Relaxed structures: GaAs0.5P0.5/ZnS0.375Se0.625 on GaAs0.5P0.5(110)

Each layer is strained to the substrate's lattice, and an alloy is one quasirandom cell.

Bulk ZnS0.375Se0.625, strained in its (110) plane (ZnS0.375Se0.625), relaxed in r2SCAN+rVV10:
{"group": "Pm", "cell": {"a": 7.839, "b": 7.839, "c": 11.086, "beta": 90.0}, "sites": [["S", "1a", 0.1282, 0, 0.3714], ["S", "1a", 0.6222, 0, 0.8791], ["S", "1a", 0.6223, 0, 0.3714], ["S", "1b", 0.6215, 0.5, 0.3717], ["S", "2c", 0.3778, 0.2475, 0.1289], ["Se", "1a", 0.1271, 0, 0.8778], ["Se", "1b", 0.127, 0.5, 0.8782], ["Se", "1b", 0.1278, 0.5, 0.3718], ["Se", "1b", 0.6231, 0.5, 0.8787], ["Se", "2c", 0.3778, 0.2473, 0.6217], ["Se", "2c", 0.8721, 0.247, 0.6218], ["Se", "2c", 0.8728, 0.2474, 0.1276], ["Zn", "1a", 0.3757, 0, 0.2497], ["Zn", "1a", 0.384, 0, 0.7535], ["Zn", "1a", 0.8653, 0, 0.7564], ["Zn", "1a", 0.8751, 0, 0.2592], ["Zn", "1b", 0.3755, 0.5, 0.7475], ["Zn", "1b", 0.3832, 0.5, 0.2439], ["Zn", "1b", 0.8662, 0.5, 0.2533], ["Zn", "1b", 0.8746, 0.5, 0.7494], ["Zn", "2c", 0.1259, 0.2412, 0.4948], ["Zn", "2c", 0.1339, 0.2497, 0.008], ["Zn", "2c", 0.6166, 0.2418, 0.0024], ["Zn", "2c", 0.6239, 0.2498, 0.4883]]}

A superlattice of the two layers (16 As, 32 Ga, 16 P, 12 S, 20 Se and 32 Zn atoms), relaxed in r2SCAN:
128
Lattice="7.839 0 0 0 11.086 0 0 0 31.3465" pbc="T T T"
As 1.967 4.211 0.964
As 5.872 4.208 0.976
As 1.969 9.712 0.965
P 5.868 9.725 0.998
Ga 7.796 11.052 1.034
Ga 3.96 0.003 1.081
Ga 0.001 5.6 1.105
Ga 3.918 5.613 1.103
P 3.937 1.437 2.948
Ga 2.009 2.797 2.931
As 7.824 1.441 2.952
Ga 5.832 2.851 2.989
P 3.934 7.038 2.975
P 7.823 7.037 2.959
Ga 1.96 8.353 2.985
Ga 5.877 8.403 2.956
Ga 3.921 0.024 4.847
Ga 7.788 5.613 4.845
As 1.974 4.249 4.883
P 5.86 4.254 4.887
Ga 3.965 5.664 4.906
P 1.975 9.748 4.888
P 5.865 9.751 4.9
Ga -0.001 11.062 4.895
As 3.933 1.434 6.842
As 7.822 1.436 6.842
Ga 5.875 2.891 6.808
P 3.934 7.024 6.848
As 7.826 7.019 6.841
Ga 2.009 8.384 6.81
Ga 1.96 2.844 6.863
Ga 5.831 8.428 6.862
Ga 7.785 0.025 8.82
As 1.975 4.247 8.849
As 5.863 4.247 8.837
Ga 3.921 5.708 8.817
As 1.971 9.752 8.832
P 5.862 9.75 8.83
Ga 3.968 0.069 8.865
Ga 7.837 5.659 8.865
P 3.937 1.424 10.795
As 7.822 1.426 10.802
Ga 2.011 2.783 10.798
Ga 5.829 2.838 10.834
P 3.934 7.032 10.775
P 7.823 7.03 10.776
Ga 1.96 8.344 10.827
Ga 5.877 8.393 10.774
Ga 3.919 0.028 12.701
As 1.972 4.264 12.732
P 5.862 4.266 12.718
Ga 7.791 5.628 12.665
Ga 3.961 5.674 12.708
P 1.974 9.75 12.731
P 5.867 9.747 12.724
Ga 0.002 11.07 12.761
Ga 5.878 2.82 14.575
Ga 2.002 8.317 14.592
Ga 5.839 8.316 14.601
As 3.925 1.415 14.699
As 7.834 1.42 14.72
Ga 1.962 2.808 14.668
As 0.002 6.952 14.695
P 3.92 6.966 14.678
Zn 3.852 5.529 16.52
Zn 0.074 5.472 16.591
Zn 3.922 0.08 16.691
Zn 7.837 0.072 16.697
S 1.977 4.077 16.673
Se 5.868 4.097 16.679
Se 1.966 9.678 16.682
Se 5.873 9.675 16.672
S 0.022 1.363 18.649
S 3.899 1.36 18.649
Zn 1.964 2.705 18.616
Se 0.027 6.806 18.634
Se 3.893 6.804 18.609
Zn 5.878 8.184 18.603
Zn 5.877 2.631 18.672
Zn 1.962 8.272 18.687
S 1.96 4.051 20.545
S 5.879 4.053 20.535
Zn 3.917 5.344 20.549
S 1.96 9.671 20.546
Se 5.88 9.662 20.533
Zn 0.064 11.04 20.509
Zn 3.857 11.038 20.51
Zn 0.002 5.344 20.567
Zn 1.96 8.306 22.448
Se 0.018 1.345 22.51
Se 3.901 1.343 22.513
Zn 5.879 2.74 22.452
Zn 1.961 2.799 22.519
Se 0.021 6.822 22.512
Se 3.899 6.821 22.498
Zn 5.879 8.237 22.514
S 1.961 4.052 24.493
Se 5.879 4.054 24.501
Zn 0.067 5.416 24.501
Zn 3.854 5.418 24.492
Se 1.96 9.66 24.491
Se 5.879 9.661 24.498
Zn 0.002 0.016 24.551
Zn 3.918 0.017 24.557
Zn 1.96 2.703 26.422
Zn 5.879 8.214 26.449
S 0.021 1.364 26.455
S 3.899 1.363 26.464
Zn 5.88 2.636 26.498
Se 0.022 6.819 26.482
Se 3.898 6.818 26.477
Zn 1.96 8.282 26.5
S 1.959 4.046 28.349
Zn 0.06 11.037 28.314
Zn 3.861 11.035 28.325
S 5.88 4.042 28.371
Zn 3.922 5.337 28.41
Zn 7.837 5.34 28.417
S 1.96 9.679 28.356
Se 5.88 9.671 28.383
Se 0.003 1.345 30.324
Se 3.917 1.345 30.343
Zn 1.961 2.83 30.348
Se 0.001 6.883 30.338
Se 3.919 6.882 30.33
Zn 1.963 8.381 30.312
Zn 5.879 2.816 30.357
Zn 5.876 8.365 30.455
